Relaxed point defects in Zn2BeO3 (Cmc21)

Each is one defect in a periodic cell, named by the atoms that it adds and removes. Nearby atoms may have rearranged, and its site needn't be the most stable one. Unless it was free, the lattice is the bulk crystal's, which may come from another functional.

One interstitial Zn atom (Be16O48Zn33, charge +2), loosely relaxed in r2SCAN:
97
Lattice="0 -10.5864 0 -9.183 -5.2932 0 0 -5.2932 -9.7127" pbc="T T T"
Zn -3.131 -16.815 -9.702
Zn -7.776 -14.188 -9.679
Zn -1.455 -14.172 -9.691
Be -4.598 -14.049 -9.655
Zn -6.084 -11.531 -9.682
Zn -3.126 -11.526 -9.711
Be -4.586 -8.772 -9.684
O -9.171 -16.514 -8.076
O -0.059 -5.915 -8.079
O -4.588 -13.847 -8.014
O -4.579 -8.564 -8.023
O -5.944 -16.862 -7.746
O -7.844 -14.261 -7.72
O -1.36 -14.235 -7.728
O -3.229 -11.57 -7.697
O -7.866 -8.907 -7.745
O -1.347 -8.916 -7.731
O -3.263 -6.255 -7.738
O -5.984 -11.579 -7.632
Zn -7.858 -12.364 -7.419
Zn -1.415 -12.329 -7.369
Zn -6.095 -9.598 -7.395
Zn -7.714 -17.576 -7.283
Zn -6.05 -14.952 -7.295
Zn -3.13 -14.939 -7.269
Be -4.561 -12.412 -7.283
Be -0.015 -9.781 -7.276
Zn -3.11 -9.647 -7.313
Be -4.598 -7.074 -7.291
Zn -1.511 -6.998 -7.287
Be -0.015 -4.47 -7.284
O -4.567 -12.543 -5.572
O -9.155 -9.972 -5.632
O -0.033 -9.977 -5.623
O -4.595 -7.224 -5.626
O -7.983 -12.344 -5.378
O -1.206 -12.346 -5.368
Zn -6.274 -11.63 -5.429
O -7.778 -17.532 -5.301
O -3.257 -14.857 -5.286
O -5.933 -14.848 -5.309
O -5.917 -9.618 -5.324
O -3.287 -9.633 -5.277
O -1.412 -6.947 -5.309
Zn -2.894 -11.642 -5.065
Be -9.132 -16.723 -4.858
Zn -7.739 -14.229 -4.855
Zn -7.73 -8.855 -4.858
Zn -1.461 -8.859 -4.866
Be -4.586 -8.603 -4.942
Be -0.056 -6.133 -4.867
Zn -1.445 -3.648 -4.858
Be -4.598 -14.044 -4.805
Zn -6.059 -6.161 -4.823
Zn -3.132 -6.17 -4.814
Zn -4.718 -10.571 -3.94
O -4.608 -13.876 -3.151
O -0.013 -11.221 -3.204
O -4.618 -8.636 -3.177
O -0.015 -5.916 -3.217
O -7.822 -14.22 -2.88
O -3.272 -11.521 -2.937
O -7.896 -8.878 -2.891
O -1.314 -8.889 -2.898
O -1.385 -3.625 -2.882
O -5.939 -11.514 -2.811
O -5.941 -6.286 -2.848
O -3.265 -6.298 -2.845
Zn -7.734 -12.292 -2.498
Be -9.172 -15.046 -2.431
Zn -6.071 -14.957 -2.385
Be -4.615 -12.472 -2.351
Zn -1.465 -12.3 -2.444
Be -4.608 -7.104 -2.379
Zn -7.736 -6.963 -2.408
Zn -1.458 -6.975 -2.425
Be -0.041 -4.458 -2.431
Zn -3.135 -4.372 -2.399
Zn -3 -9.559 -2.3
Zn -6.235 -9.535 -2.232
O -0.012 -9.946 -0.781
O -0.021 -4.655 -0.782
O -4.587 -12.608 -0.742
O -4.614 -7.303 -0.728
O -7.843 -12.244 -0.503
O -1.372 -1.662 -0.48
O -3.256 -9.596 -0.4
O -7.853 -6.968 -0.416
O -1.357 -6.966 -0.443
O -5.948 -4.323 -0.391
O -3.254 -4.322 -0.419
O -5.958 -9.593 -0.348
Zn -7.74 -14.144 -0.025
Zn -6.081 -11.541 -0.008
Be -9.181 -11.414 -0.019
Zn -1.478 -3.576 -0.009
Be -0.035 -0.817 -0.018

One interstitial Be atom (Be17O48Zn32, charge +2), loosely relaxed in r2SCAN:
97
Lattice="0 -10.5864 0 -9.183 -5.2932 0 0 -5.2932 -9.7127" pbc="T T T"
Zn -6.055 -16.837 -9.666
Zn -3.128 -16.837 -9.664
Be -4.591 -14.067 -9.652
Zn -3.118 -11.532 -9.711
Zn -7.786 -14.151 -9.646
Zn -1.398 -14.151 -9.646
O -9.165 -16.512 -8.084
O -4.59 -8.579 -8.063
O -0.016 -5.925 -8.084
O -4.59 -13.874 -8.025
O -7.843 -8.916 -7.765
O -1.338 -8.914 -7.768
O -5.933 -16.871 -7.708
O -7.836 -14.218 -7.701
O -1.347 -14.217 -7.701
O -5.948 -11.586 -7.723
O -3.234 -11.584 -7.723
O -3.249 -6.285 -7.707
Zn -6.074 -9.653 -7.356
Zn -3.105 -9.652 -7.357
Zn -7.722 -17.588 -7.289
Zn -6.055 -14.948 -7.276
Zn -3.126 -14.947 -7.275
Be -4.591 -12.422 -7.288
Zn -7.754 -12.299 -7.317
Zn -1.428 -12.298 -7.317
Be -9.18 -9.765 -7.29
Be -0.004 -9.765 -7.29
Be -4.592 -7.123 -7.274
Zn -1.46 -7.001 -7.288
O -4.591 -12.608 -5.616
O -9.163 -9.965 -5.642
O -0.019 -9.965 -5.642
O -4.591 -7.333 -5.605
O -7.823 -17.536 -5.313
O -5.933 -14.905 -5.29
O -3.251 -14.905 -5.289
O -7.881 -12.291 -5.318
O -1.303 -12.291 -5.317
O -5.93 -9.637 -5.34
O -3.251 -9.634 -5.339
O -1.36 -6.949 -5.313
Zn -6.14 -11.571 -5.061
Zn -3.043 -11.569 -5.06
Be -4.591 -8.793 -4.971
Be -9.168 -16.707 -4.87
Zn -7.728 -14.209 -4.879
Zn -7.713 -8.869 -4.913
Zn -1.467 -8.868 -4.914
Zn -6.055 -6.232 -4.878
Zn -3.128 -6.232 -4.877
Be -0.013 -6.12 -4.869
Zn -1.455 -3.623 -4.881
Be -4.591 -14.074 -4.844
Be -4.593 -10.495 -3.299
O -4.591 -13.871 -3.178
O -9.167 -11.187 -3.211
O -0.017 -11.187 -3.213
O -4.592 -8.907 -3.151
O -5.832 -11.402 -2.96
O -3.351 -11.401 -2.96
O -7.768 -14.199 -2.888
O -7.943 -8.844 -2.939
O -1.242 -8.843 -2.94
O -5.92 -6.367 -2.889
O -3.265 -6.367 -2.888
O -1.417 -3.611 -2.888
Zn -7.703 -12.275 -2.495
Zn -1.478 -12.276 -2.494
Be -9.13 -15.016 -2.443
Zn -6.041 -15.011 -2.439
Be -4.591 -12.495 -2.382
Be -4.592 -7.128 -2.374
Zn -7.75 -6.943 -2.438
Zn -1.434 -6.943 -2.438
Zn -3.142 -4.425 -2.44
Be -0.056 -4.43 -2.444
Zn -6.347 -9.474 -2.206
Zn -2.837 -9.477 -2.205
O -9.176 -15.22 -0.791
O -4.591 -12.594 -0.781
O -4.592 -7.339 -0.757
O -0.007 -4.633 -0.792
O -7.81 -12.224 -0.521
O -7.844 -6.959 -0.462
O -1.339 -6.959 -0.461
O -5.931 -4.331 -0.462
O -3.252 -4.33 -0.463
O -1.374 -1.637 -0.521
O -5.961 -9.607 -0.356
O -3.222 -9.607 -0.355
Zn -7.696 -14.143 -0.038
Be -9.17 -11.398 -0.027
Zn -6.065 -6.239 0.001
Zn -1.487 -3.557 -0.039
Be -4.591 -3.493 -0.006
Be -0.011 -0.812 -0.027

O in place of one Zn atom (Be16O49Zn31, charge +2), loosely relaxed in r2SCAN:
96
Lattice="0 -10.5864 0 -9.183 -5.2932 0 0 -5.2932 -9.7127" pbc="T T T"
Zn -5.904 -16.794 -9.712
Be -0.144 -11.39 -9.621
O -7.689 -19.091 -9.535
O -7.717 -19.199 -8.14
O -4.592 -13.842 -8.059
O -4.556 -8.548 -8.065
O -9.179 -11.204 -8.049
O -0.054 -11.212 -8.026
O -5.898 -16.806 -7.753
O -1.362 -14.216 -7.754
O -1.349 -8.913 -7.762
O -3.227 -6.256 -7.755
O -7.847 -14.213 -7.733
O -3.259 -11.559 -7.747
O -5.965 -11.547 -7.743
Zn -5.976 -9.648 -7.358
Zn -6.048 -14.878 -7.281
Zn -3.157 -14.936 -7.286
Be -4.601 -12.386 -7.275
Zn -7.723 -12.295 -7.275
Zn -1.514 -12.314 -7.263
Zn -3.1 -9.657 -7.294
Be -0.023 -9.729 -7.265
Be -4.567 -7.085 -7.275
Zn -1.49 -7.028 -7.293
Zn -7.677 -17.352 -7.24
Be -0.242 -4.587 -7.244
O -9.17 -9.924 -5.668
O -4.606 -12.579 -5.619
O -0.023 -9.939 -5.624
O -4.594 -7.279 -5.631
O -5.975 -9.578 -5.392
O -7.834 -17.533 -5.333
O -5.95 -14.882 -5.312
O -3.241 -14.878 -5.309
O -1.36 -12.254 -5.304
O -7.833 -12.248 -5.295
O -3.265 -9.592 -5.325
O -1.347 -6.935 -5.321
Zn -7.73 -14.179 -4.868
Zn -6.057 -11.493 -4.865
Zn -3.137 -11.506 -4.863
Be -9.175 -11.427 -4.857
Be -0.021 -11.409 -4.857
Zn -1.496 -8.858 -4.863
Zn -7.721 -8.847 -4.851
Be -4.607 -8.746 -4.876
Zn -3.128 -6.206 -4.859
Be -4.601 -14.048 -4.842
Zn -6.043 -6.199 -4.846
Zn -1.476 -3.568 -4.823
O -4.607 -13.88 -3.184
O -9.17 -11.25 -3.185
O -0.006 -11.246 -3.218
O -4.62 -8.578 -3.216
O -7.846 -14.25 -2.87
O -5.962 -11.584 -2.851
O -3.246 -11.568 -2.884
O -7.839 -8.934 -2.887
O -1.365 -8.919 -2.905
O -5.961 -6.272 -2.881
O -3.255 -6.283 -2.882
O -1.338 -3.654 -2.851
Zn -7.713 -12.36 -2.52
Zn -6.095 -14.943 -2.382
Be -4.58 -12.419 -2.435
Zn -1.472 -12.304 -2.44
Be -9.166 -9.788 -2.428
Be -0.029 -9.791 -2.438
Zn -6.063 -9.652 -2.439
Zn -3.141 -9.642 -2.447
Be -4.608 -7.112 -2.434
Zn -7.73 -7.01 -2.434
Zn -1.49 -7.009 -2.44
Zn -3.138 -4.367 -2.439
O -4.537 -12.608 -0.773
O -0.162 -10.057 -0.84
O -9.114 -10.037 -0.754
O -4.614 -7.31 -0.775
O -5.944 -9.622 -0.457
O -3.253 -9.594 -0.461
O -5.722 -4.401 -0.495
O -7.834 -6.967 -0.446
O -1.352 -6.973 -0.444
O -3.161 -4.326 -0.445
O -1.325 -1.696 -0.446
O -7.778 -12.414 -0.252
Zn -3.071 -11.502 -0.018
Zn -7.697 -8.873 0.001
Zn -1.443 -8.893 -0.032
Be -4.594 -8.767 0.001
Zn -6.086 -6.227 -0.018
Zn -3.152 -6.248 -0.014
Be -9.165 -6.123 -0.002
Zn -1.404 -3.596 -0.025
Be -4.495 -3.477 -0.003

O in place of one Zn atom (Be16O49Zn31, charge -2), loosely relaxed in r2SCAN:
96
Lattice="0 -10.5864 0 -9.183 -5.2932 0 0 -5.2932 -9.7127" pbc="T T T"
Zn -1.469 -8.862 -9.681
Zn -0.669 -13.969 -9.609
O -7.912 -18.461 -9.391
O -4.619 -13.872 -8.057
O -0.036 -11.146 -8.084
O -4.549 -8.567 -8.054
O -0.015 -5.94 -8.053
O -5.923 -16.866 -7.76
O -7.832 -14.203 -7.735
O -1.274 -14.181 -7.728
O -5.944 -11.6 -7.731
O -3.257 -11.588 -7.738
O -1.35 -8.903 -7.703
O -3.237 -6.264 -7.726
Zn -7.73 -17.703 -7.464
Zn -3.072 -14.903 -7.419
Zn -6.035 -9.656 -7.403
Zn -6.059 -14.966 -7.297
Be -4.61 -12.422 -7.281
Zn -7.727 -12.278 -7.287
Zn -1.456 -12.268 -7.298
Zn -3.123 -9.67 -7.3
Be 0 -9.739 -7.274
Be -4.581 -7.11 -7.281
Zn -1.472 -6.991 -7.274
O -7.814 -9.059 -7.232
Be -0.009 -4.519 -7.174
O -4.608 -12.602 -5.617
O -0.008 -9.94 -5.634
O -4.596 -7.305 -5.62
O -0.167 -4.738 -5.535
O -7.854 -17.514 -5.395
O -3.281 -14.897 -5.38
O -5.953 -14.905 -5.325
O -7.867 -12.253 -5.295
O -1.375 -12.236 -5.333
O -5.881 -9.638 -5.297
O -3.244 -9.616 -5.33
O -1.389 -7.007 -5.288
Zn -7.727 -8.902 -5.071
Be -9.177 -16.72 -4.9
Zn -7.721 -14.183 -4.868
Be -4.609 -14.078 -4.864
Zn -6.076 -11.517 -4.867
Zn -3.149 -11.514 -4.851
Zn -1.487 -8.911 -4.855
Zn -6.101 -6.25 -4.884
Zn -3.143 -6.204 -4.869
Zn -1.538 -3.554 -4.865
Be -4.581 -8.785 -4.847
Be -0.066 -6.153 -4.808
O -0.002 -11.267 -3.261
O -4.601 -13.894 -3.202
O -4.564 -8.598 -3.184
O -0.034 -5.965 -3.161
O -7.856 -8.944 -3
O -7.851 -14.243 -2.906
O -5.947 -11.596 -2.871
O -3.245 -11.562 -2.881
O -1.349 -8.933 -2.91
O -5.954 -6.289 -2.909
O -3.265 -6.272 -2.884
O -1.379 -3.622 -2.899
Zn -7.728 -12.358 -2.499
Zn -6.087 -9.651 -2.501
Zn -7.726 -7.044 -2.483
Be -0.016 -4.451 -2.478
Be -4.582 -12.427 -2.431
Zn -1.457 -12.287 -2.424
Be -0.017 -9.817 -2.43
Be -4.613 -7.124 -2.432
Zn -1.511 -7.047 -2.429
Zn -3.143 -4.363 -2.407
Zn -6.112 -14.945 -2.324
Zn -3.082 -9.636 -2.313
O -0.106 -10.125 -0.903
O -4.541 -12.614 -0.777
O -4.613 -7.312 -0.778
O -0.008 -4.548 -0.807
O -7.859 -11.941 -0.552
O -5.948 -9.611 -0.497
O -7.841 -6.993 -0.487
O -1.323 -6.888 -0.465
O -5.765 -4.397 -0.457
O -3.269 -9.6 -0.395
O -3.172 -4.344 -0.43
O -1.363 -1.717 -0.446
Zn -5.955 -11.527 -0.014
Zn -3.076 -11.472 -0.011
Zn -7.685 -8.868 -0.007
Be -4.588 -8.777 -0.021
Zn -3.145 -6.281 -0.012
Zn -6.108 -6.201 -0.016
Be -0.076 -5.947 -0.018
Be -4.556 -3.516 -0.011
Be -0.01 -0.834 -0.043

O in place of one Zn atom (Be16O49Zn31, charge -4), loosely relaxed in r2SCAN:
96
Lattice="0 -10.5864 0 -9.183 -5.2932 0 0 -5.2932 -9.7127" pbc="T T T"
Zn -0.722 -14.026 -9.681
Be -4.606 -8.815 -9.705
Zn -1.616 -8.832 -9.558
O -9.179 -11.253 -8.056
O -0.01 -11.159 -8.111
Zn -7.698 -17.877 -8.019
O -4.552 -13.865 -8.014
O -4.562 -8.597 -8.022
O -5.922 -16.897 -7.76
O -7.825 -14.228 -7.795
O -1.253 -14.208 -7.719
O -5.927 -11.632 -7.737
O -3.236 -11.583 -7.717
O -3.24 -6.281 -7.712
O -1.361 -8.922 -7.617
Zn -3.036 -14.917 -7.383
Be -9.141 -15.067 -7.281
Zn -6.059 -14.975 -7.348
Be -4.586 -12.425 -7.251
Zn -7.713 -12.329 -7.312
Zn -1.398 -12.28 -7.347
Zn -6.037 -9.713 -7.346
Be -4.598 -7.132 -7.267
Be -9.157 -9.82 -7.184
Zn -3.141 -9.686 -7.228
O -7.788 -9.04 -7.213
Zn -1.456 -6.987 -7.247
O -9.153 -15.244 -5.635
O -4.609 -12.601 -5.585
O -4.602 -7.336 -5.603
O -0.144 -4.767 -5.542
O -5.948 -14.908 -5.351
O -3.28 -14.914 -5.37
O -1.384 -12.231 -5.375
O -7.854 -17.54 -5.332
O -7.872 -12.276 -5.332
O -5.885 -9.689 -5.27
O -3.248 -9.634 -5.27
O -1.386 -7.018 -5.275
Zn -7.727 -8.879 -5.073
Be -9.158 -16.749 -4.919
Be -4.611 -14.092 -4.857
Zn -1.458 -8.931 -4.873
Zn -6.129 -6.258 -4.92
Zn -3.145 -6.227 -4.865
Zn -1.511 -3.553 -4.918
Zn -7.704 -14.167 -4.821
Zn -6.123 -11.565 -4.766
Zn -3.138 -11.544 -4.805
Be -4.607 -8.817 -4.797
Be -0.037 -6.173 -4.759
O -0.031 -11.3 -3.283
O -4.606 -13.928 -3.188
O -4.603 -8.628 -3.146
O -0.025 -5.996 -3.138
O -7.882 -8.965 -2.976
O -1.424 -3.598 -2.983
O -7.869 -14.275 -2.895
O -1.358 -8.951 -2.932
O -5.956 -6.298 -2.908
O -3.267 -6.289 -2.902
O -5.963 -11.686 -2.825
O -3.251 -11.573 -2.838
Zn -7.737 -7.064 -2.502
Be -0.085 -4.474 -2.466
Be -4.598 -12.453 -2.409
Zn -1.45 -12.302 -2.371
Be -0.036 -9.863 -2.447
Zn -6.163 -9.757 -2.39
Be -4.613 -7.133 -2.423
Zn -1.487 -7.054 -2.432
Zn -3.126 -4.379 -2.399
Zn -6.135 -14.967 -2.306
Zn -3.092 -9.63 -2.312
Zn -7.751 -12.546 -1.894
O -0.187 -10.247 -0.96
O -4.548 -7.244 -0.765
O -0.335 -4.442 -0.848
O -4.532 -12.606 -0.739
O -7.647 -11.013 -0.663
O -5.713 -9.485 -0.47
O -7.847 -7.078 -0.486
O -1.334 -6.864 -0.489
O -3.102 -9.513 -0.362
O -5.811 -4.412 -0.431
O -3.261 -4.328 -0.432
O -1.413 -1.731 -0.389
O -8.111 -13.283 -0.065
Zn -7.699 -9.041 -0.137
Be -0.001 -5.891 -0.098
Be -0.017 -0.893 -0.052
Zn -5.916 -11.438 -0.037
Zn -3.079 -11.41 -0.01
Be -4.458 -8.695 0.001
Zn -6.125 -6.24 -0.031
Zn -3.091 -6.23 -0.009

O in place of one Zn atom (Be16O49Zn31, charge +1, atomic moments summing to 0.9 μB), loosely relaxed in r2SCAN:
96
Lattice="0 -10.5864 0 -9.183 -5.2932 0 0 -5.2932 -9.7127" pbc="T T T"
Zn -5.92 -16.806 -9.703
Be -0.116 -11.404 -9.635
O -7.768 -19.079 -9.503
O -7.76 -19.225 -8.054
O -4.596 -13.837 -8.062
O -9.181 -11.2 -8.063
O -4.555 -8.537 -8.067
O -0.053 -11.202 -8.028
O -1.367 -14.215 -7.754
O -5.896 -16.803 -7.742
O -7.847 -14.211 -7.735
O -3.261 -11.556 -7.744
O -5.962 -11.54 -7.739
O -1.345 -8.908 -7.738
O -3.227 -6.252 -7.747
Zn -6.008 -9.626 -7.386
Zn -6.047 -14.879 -7.277
Zn -3.155 -14.929 -7.291
Be -4.605 -12.38 -7.278
Zn -7.723 -12.288 -7.289
Zn -1.508 -12.311 -7.28
Be -0.021 -9.727 -7.26
Zn -3.112 -9.648 -7.293
Be -4.565 -7.082 -7.275
Zn -1.478 -7.014 -7.299
Be -0.192 -4.551 -7.273
Zn -7.683 -17.363 -7.242
O -9.157 -9.918 -5.676
O -4.604 -12.577 -5.618
O -0.014 -9.938 -5.619
O -4.589 -7.28 -5.628
O -5.967 -9.579 -5.4
O -7.834 -17.533 -5.329
O -5.945 -14.879 -5.311
O -3.24 -14.877 -5.311
O -1.357 -12.251 -5.317
O -7.832 -12.244 -5.308
O -3.261 -9.595 -5.325
O -1.342 -6.928 -5.322
Zn -7.727 -14.169 -4.856
Zn -6.06 -11.491 -4.862
Zn -3.131 -11.506 -4.858
Be -9.169 -11.419 -4.863
Be -0.018 -11.409 -4.857
Zn -1.492 -8.855 -4.87
Zn -7.706 -8.848 -4.851
Be -4.602 -8.751 -4.88
Zn -3.125 -6.207 -4.855
Be -4.598 -14.047 -4.839
Zn -6.044 -6.2 -4.846
Zn -1.468 -3.567 -4.841
O -4.604 -13.885 -3.185
O -9.164 -11.255 -3.188
O -0.007 -11.251 -3.222
O -4.616 -8.591 -3.218
O -7.856 -14.235 -2.868
O -5.961 -11.585 -2.854
O -3.243 -11.573 -2.883
O -7.835 -8.934 -2.89
O -1.365 -8.914 -2.91
O -5.955 -6.276 -2.882
O -3.256 -6.283 -2.878
O -1.331 -3.659 -2.865
Zn -7.713 -12.354 -2.468
Zn -6.101 -14.941 -2.382
Be -4.58 -12.422 -2.435
Zn -1.465 -12.31 -2.433
Be -9.163 -9.791 -2.431
Be -0.033 -9.788 -2.435
Zn -6.06 -9.657 -2.435
Zn -3.133 -9.649 -2.441
Be -4.612 -7.121 -2.436
Zn -7.728 -7.008 -2.439
Zn -1.485 -7.011 -2.438
Zn -3.133 -4.366 -2.434
O -0.172 -10.074 -0.857
O -4.544 -12.606 -0.779
O -9.11 -10.032 -0.761
O -4.611 -7.315 -0.778
O -5.94 -9.627 -0.456
O -3.251 -9.604 -0.455
O -7.842 -6.981 -0.456
O -5.727 -4.41 -0.483
O -1.351 -6.972 -0.445
O -3.168 -4.331 -0.445
O -1.332 -1.73 -0.444
O -7.797 -12.358 -0.254
Zn -3.068 -11.514 -0.022
Zn -7.697 -8.877 -0.001
Zn -1.429 -8.897 -0.036
Be -4.588 -8.767 -0.008
Zn -3.148 -6.253 -0.013
Zn -6.093 -6.24 -0.016
Be -9.181 -6.131 -0.024
Zn -1.407 -3.622 -0.01
Be -4.506 -3.476 -0.007

O in place of one Zn atom (Be16O49Zn31, charge -1, atomic moments summing to 0.9 μB), loosely relaxed in r2SCAN:
96
Lattice="0 -10.5864 0 -9.183 -5.2932 0 0 -5.2932 -9.7127" pbc="T T T"
Be -0.116 -11.297 -9.711
O -8.019 -18.631 -9.555
O -0.009 -11.196 -8.071
O -4.593 -13.885 -8.049
O -9.179 -11.221 -8.046
O -4.535 -8.573 -8.044
O -5.95 -16.888 -7.779
O -7.816 -14.216 -7.739
O -1.32 -14.201 -7.727
O -5.944 -11.601 -7.729
O -3.249 -11.578 -7.74
O -1.327 -8.908 -7.73
O -3.24 -6.263 -7.733
Zn -7.732 -17.644 -7.366
Zn -6.04 -9.657 -7.419
Be -9.17 -15.039 -7.281
Zn -6.047 -14.973 -7.297
Zn -3.093 -14.928 -7.307
Be -4.6 -12.417 -7.282
Zn -7.723 -12.29 -7.282
Zn -1.465 -12.291 -7.296
Zn -3.091 -9.663 -7.289
O -7.812 -8.97 -7.326
Be -4.582 -7.12 -7.284
Zn -1.462 -6.994 -7.284
Be -0.004 -4.483 -7.23
O -4.592 -12.605 -5.617
O -0.001 -9.947 -5.638
O -4.606 -7.301 -5.627
O -0.106 -4.716 -5.568
O -7.846 -17.509 -5.345
O -5.936 -14.908 -5.328
O -3.262 -14.898 -5.318
O -7.848 -12.262 -5.287
O -1.363 -12.244 -5.323
O -5.898 -9.629 -5.317
O -3.231 -9.604 -5.318
O -1.375 -6.985 -5.296
Zn -7.718 -8.885 -5.047
Be -9.18 -16.711 -4.875
Zn -7.702 -14.199 -4.872
Zn -6.056 -11.513 -4.881
Zn -3.139 -11.511 -4.862
Zn -1.462 -8.896 -4.858
Be -4.588 -8.781 -4.863
Zn -6.087 -6.237 -4.857
Zn -3.146 -6.225 -4.871
Zn -1.5 -3.57 -4.855
Be -4.604 -14.072 -4.846
Be -0.038 -6.144 -4.831
O -4.612 -13.881 -3.192
O -0.007 -11.242 -3.23
O -4.576 -8.588 -3.193
O -0.012 -5.959 -3.167
O -7.844 -8.937 -2.98
O -7.838 -14.251 -2.907
O -5.95 -11.59 -2.868
O -3.243 -11.561 -2.886
O -1.344 -8.913 -2.9
O -5.956 -6.285 -2.891
O -3.267 -6.273 -2.889
O -1.361 -3.635 -2.882
Zn -7.713 -12.367 -2.555
Be -9.178 -9.749 -2.464
Zn -6.081 -9.644 -2.494
Zn -7.73 -7.034 -2.47
Be -4.579 -12.42 -2.43
Zn -1.458 -12.295 -2.432
Be -0.004 -9.785 -2.409
Zn -3.1 -9.64 -2.384
Be -4.615 -7.116 -2.424
Zn -1.505 -7.011 -2.437
Zn -3.148 -4.36 -2.425
Zn -6.1 -14.942 -2.303
O -4.536 -12.6 -0.773
O -0.086 -10.04 -0.85
O -9.155 -9.901 -0.788
O -4.61 -7.319 -0.77
O -7.883 -12.095 -0.501
O -5.923 -9.623 -0.488
O -7.839 -6.976 -0.479
O -1.373 -6.897 -0.463
O -1.343 -1.672 -0.452
O -3.191 -9.564 -0.42
O -5.748 -4.387 -0.437
O -3.149 -4.304 -0.447
Zn -5.949 -11.525 -0.025
Zn -3.081 -11.479 -0.007
Zn -7.672 -8.859 -0.006
Be -4.564 -8.766 -0.005
Zn -1.269 -8.825 -0.001
Zn -6.103 -6.193 -0.012
Zn -3.181 -6.217 -0.018
Be -9.167 -6.089 -0.022
Be -4.534 -3.508 -0.003
Zn -1.433 -3.547 0

O in place of one Zn atom (Be16O49Zn31, charge -3, atomic moments summing to 0.9 μB), loosely relaxed in r2SCAN:
96
Lattice="0 -10.5864 0 -9.183 -5.2932 0 0 -5.2932 -9.7127" pbc="T T T"
Zn -6.134 -17.041 -9.685
Zn -0.334 -13.883 -9.557
Zn -1.544 -8.799 -9.642
O -7.672 -18.583 -9.189
O -0.018 -11.135 -8.103
O -4.554 -8.575 -8.058
O -4.594 -13.868 -8.049
O -0.012 -5.939 -8.047
O -5.899 -16.866 -7.707
O -7.834 -14.201 -7.733
O -1.229 -14.173 -7.745
O -5.94 -11.604 -7.73
O -3.253 -11.59 -7.747
O -1.363 -8.905 -7.679
O -3.228 -6.277 -7.719
Zn -3.024 -14.907 -7.479
Zn -7.732 -17.701 -7.411
Zn -6.047 -9.654 -7.41
Be -9.182 -15.035 -7.285
Zn -6.047 -14.968 -7.339
Be -4.599 -12.428 -7.284
Zn -7.725 -12.282 -7.289
Zn -1.443 -12.265 -7.349
Zn -3.137 -9.685 -7.291
Be -4.575 -7.109 -7.264
Zn -1.467 -6.991 -7.269
O -7.813 -9.101 -7.106
Be -0.02 -4.532 -7.14
O -4.602 -12.612 -5.625
O -0.004 -9.95 -5.638
O -4.582 -7.323 -5.601
O -0.227 -4.754 -5.522
O -7.861 -17.524 -5.372
O -3.29 -14.909 -5.412
O -1.377 -12.23 -5.364
O -5.962 -14.906 -5.343
O -7.886 -12.245 -5.299
O -5.868 -9.644 -5.298
O -3.245 -9.635 -5.321
O -1.404 -7.031 -5.291
Zn -7.734 -8.935 -5.032
Zn -7.72 -14.172 -4.891
Be -4.613 -14.093 -4.883
Zn -1.568 -14.126 -4.878
Zn -6.081 -11.52 -4.897
Be -0.001 -11.432 -4.897
Zn -1.489 -8.926 -4.858
Zn -6.096 -6.252 -4.91
Zn -3.139 -6.202 -4.86
Zn -3.151 -11.531 -4.846
Be -4.584 -8.805 -4.824
Be -0.102 -6.159 -4.797
O -0.009 -11.278 -3.254
O -4.596 -13.922 -3.215
O -4.585 -8.627 -3.165
O -0.093 -5.956 -3.179
O -7.86 -8.965 -2.983
O -7.855 -14.242 -2.931
O -5.921 -11.625 -2.936
O -3.245 -11.578 -2.878
O -1.352 -8.952 -2.914
O -5.963 -6.309 -2.922
O -3.266 -6.295 -2.876
O -1.408 -3.602 -2.927
Zn -7.736 -12.348 -2.496
Zn -7.73 -7.058 -2.464
Be -0.058 -4.446 -2.47
Be -4.593 -12.445 -2.443
Zn -1.465 -12.29 -2.399
Be -0.014 -9.821 -2.428
Zn -6.094 -9.722 -2.416
Be -4.623 -7.148 -2.43
Zn -1.503 -7.071 -2.388
Zn -3.142 -4.381 -2.395
Zn -6.123 -14.959 -2.341
Zn -3.083 -9.644 -2.302
O -0.058 -10.108 -0.899
O -4.573 -12.646 -0.784
O -7.848 -11.598 -0.771
O -4.607 -7.326 -0.778
O -0.145 -4.439 -0.808
O -7.86 -7.027 -0.469
O -5.753 -4.454 -0.482
O -5.93 -9.63 -0.439
O -3.285 -9.614 -0.391
O -1.275 -6.911 -0.446
O -3.187 -4.371 -0.425
O -1.399 -1.664 -0.43
Be -0.027 -5.904 -0.085
Zn -3.156 -11.478 -0.013
Zn -7.702 -8.95 -0.034
Be -4.596 -8.8 -0.016
Zn -3.11 -6.322 -0.024
Zn -6.115 -6.246 -0.019
Be -4.569 -3.549 -0.025
Be -0.02 -0.821 -0.039
